Relaxed structures from a DFT study of these cases:
- solid Ru(C8H10O)(acac)2 (C8H10O has SMILES C1=CC2CC=CC(C1)O2); molecular crystal, 2 formula units per primitive cell
- gaseous Ru(C8H10O)(acac)2 (C8H10O has SMILES C1=CC2CC=CC(C1)O2); 2 formula units per primitive cell

They can include metastable forms, forms that only their symmetry keeps from distorting, and reference structures, such as a clean host or a free molecule. Many lattices were held, and may come from another functional.

The crystal (RuC18H24O5), relaxed in rev-vdW-DF2 with the lattice free:
{"group": "P-1", "cell": {"a": 7.859, "b": 9.754, "c": 11.605, "alpha": 85.25, "beta": 77.81, "gamma": 71.91}, "sites": [["C", "2i", 0.0156, 0.7464, 0.5505], ["C", "2i", 0.0303, 0.8794, 0.1397], ["C", "2i", 0.0568, 0.4765, 0.8229], ["C", "2i", 0.0954, 0.6015, 0.8692], ["C", "2i", 0.1225, 0.8169, 0.4716], ["C", "2i", 0.1263, 0.9854, 0.8282], ["C", "2i", 0.1515, 0.2724, 0.4825], ["C", "2i", 0.2426, 0.3792, 0.7643], ["C", "2i", 0.266, 0.5814, 0.8987], ["C", "2i", 0.2885, 0.8338, 0.4853], ["C", "2i", 0.2957, 0.9752, 0.8554], ["C", "2i", 0.3395, 0.4645, 0.6708], ["C", "2i", 0.3735, 0.1333, 0.1349], ["C", "2i", 0.3845, 0.9111, 0.388], ["C", "2i", 0.4128, 0.4346, 0.8889], ["C", "2i", 0.4238, 0.5589, 0.2071], ["C", "2i", 0.4558, 0.8593, 0.8296], ["C", "2i", 0.4993, 0.4929, 0.683], ["H", "2i", 0.0081, 0.5826, 0.1049], ["H", "2i", 0.0116, 0.8238, 0.0669], ["H", "2i", 0.0212, 0.3082, 0.0934], ["H", "2i", 0.035, 0.4853, 0.2406], ["H", "2i", 0.0386, 0.8043, 0.2164], ["H", "2i", 0.0715, 0.866, 0.3927], ["H", "2i", 0.1143, 0.3811, 0.5194], ["H", "2i", 0.1599, 0.9054, 0.1153], ["H", "2i", 0.2015, 0.1926, 0.5498], ["H", "2i", 0.233, 0.2834, 0.725], ["H", "2i", 0.252, 0.1819, 0.2022], ["H", "2i", 0.2621, 0.2654, 0.4051], ["H", "2i", 0.2808, 0.6568, 0.9581], ["H", "2i", 0.2849, 0.0054, 0.3566], ["H", "2i", 0.3049, 0.0679, 0.8977], ["H", "2i", 0.3076, 0.4684, 0.5831], ["H", "2i", 0.3232, 0.6672, 0.2192], ["H", "2i", 0.3558, 0.4845, 0.1845], ["H", "2i", 0.3569, 0.1959, 0.0519], ["H", "2i", 0.381, 0.0216, 0.1198], ["H", "2i", 0.4093, 0.4825, 0.3955], ["H", "2i", 0.4505, 0.3997, 0.9754], ["H", "2i", 0.4509, 0.8394, 0.312], ["H", "2i", 0.4887, 0.9454, 0.4175], ["O", "2i", 0.0458, 0.6889, 0.6513], ["O", "2i", 0.0905, 0.89, 0.7755], ["O", "2i", 0.346, 0.3236, 0.8565], ["O", "2i", 0.367, 0.7874, 0.5734], ["O", "2i", 0.4743, 0.7405, 0.7803], ["Ru", "2i", 0.2657, 0.6878, 0.7259]]}

A free molecule (18 C, 24 H, 5 O and 1 Ru atoms), relaxed in rev-vdW-DF2:
48
pbc="F F F"
H -0.625 -3.223 2.686
H 1.561 3.25 2.235
H -3.636 -1.864 1.87
H -2.884 -3.429 2.314
H -3.396 -3.103 0.627
H 2.725 -2.921 1.945
H 1.611 -3.261 3.306
H 2.416 -1.665 3.154
H -0.291 3.299 3.632
H -1.093 1.703 3.803
H -1.827 2.947 2.779
H 4.065 1.877 0.385
H 3.525 3.447 1.058
H 3.383 3.103 -0.697
H 1.826 -0.18 -3.938
H 2.152 0.914 -2.56
H -3.145 0.143 -2.994
H -2.94 -0.936 -1.582
H -1.647 -1.816 -3.604
H 0.206 1.775 -3.976
H 1.905 -1.442 -1.575
H -2.353 1.429 -0.781
H -0.387 -2.409 -1.569
H -0.221 2.391 -1.627
O -0.754 -0.022 -3.962
O -1.661 -1.198 0.245
O 1.162 -1.039 0.928
O -0.742 1.051 1.278
O 1.633 1.197 -0.394
C -0.48 -2.46 1.923
C 1.148 2.479 1.586
C -1.613 -2.056 1.202
C 0.821 -1.955 1.754
C -0.124 1.975 1.913
C 1.937 2.065 0.504
C -2.955 -2.661 1.533
C 1.949 -2.494 2.599
C -0.864 2.525 3.106
C 3.306 2.672 0.314
C 1.414 0.225 -2.996
C -2.415 -0.253 -2.265
C -1.286 -0.962 -3.008
C 0.09 0.928 -3.28
C 1.079 -0.878 -2.021
C -1.748 0.859 -1.493
C -0.213 -1.426 -2.019
C -0.546 1.404 -1.971
Ru -0.07 -0.002 -0.368

A free molecule (18 C, 24 H, 5 O and 1 Ru atoms), relaxed in rev-vdW-DF2:
48
pbc="F F F"
H -0.59 -3.168 2.74
H 1.531 3.248 2.235
H -3.62 -1.879 1.863
H -2.844 -3.413 2.367
H -3.346 -3.154 0.665
H 2.758 -2.849 1.993
H 1.647 -3.166 3.362
H 2.434 -1.566 3.169
H -1.117 1.678 3.788
H -1.857 2.926 2.772
H -0.324 3.279 3.63
H 3.339 3.153 -0.702
H 4.04 1.914 0.353
H 3.492 3.469 1.057
H 1.83 -0.18 -3.947
H 2.137 0.93 -2.578
H -3.146 0.068 -3.009
H -2.925 -0.997 -1.589
H -1.616 -1.871 -3.604
H 0.177 1.748 -4.001
H 1.927 -1.422 -1.575
H -2.378 1.383 -0.806
H -0.348 -2.426 -1.562
H -0.261 2.374 -1.656
O -0.752 -0.064 -3.974
O -1.644 -1.223 0.243
O 1.175 -1.011 0.927
O -0.761 1.047 1.26
O 1.612 1.22 -0.413
C -0.453 -2.423 1.957
C 1.122 2.48 1.58
C -1.587 -2.055 1.22
C 0.843 -1.909 1.777
C -0.147 1.969 1.902
C 1.911 2.083 0.492
C -2.922 -2.674 1.56
C 1.977 -2.414 2.635
C -0.893 2.506 3.098
C 3.274 2.704 0.301
C 1.41 0.226 -3.009
C -2.41 -0.311 -2.277
C -1.269 -1.006 -3.014
C 0.075 0.904 -3.299
C 1.093 -0.875 -2.025
C -1.763 0.818 -1.512
C -0.19 -1.445 -2.021
C -0.57 1.38 -1.994
Ru -0.072 -0.006 -0.38
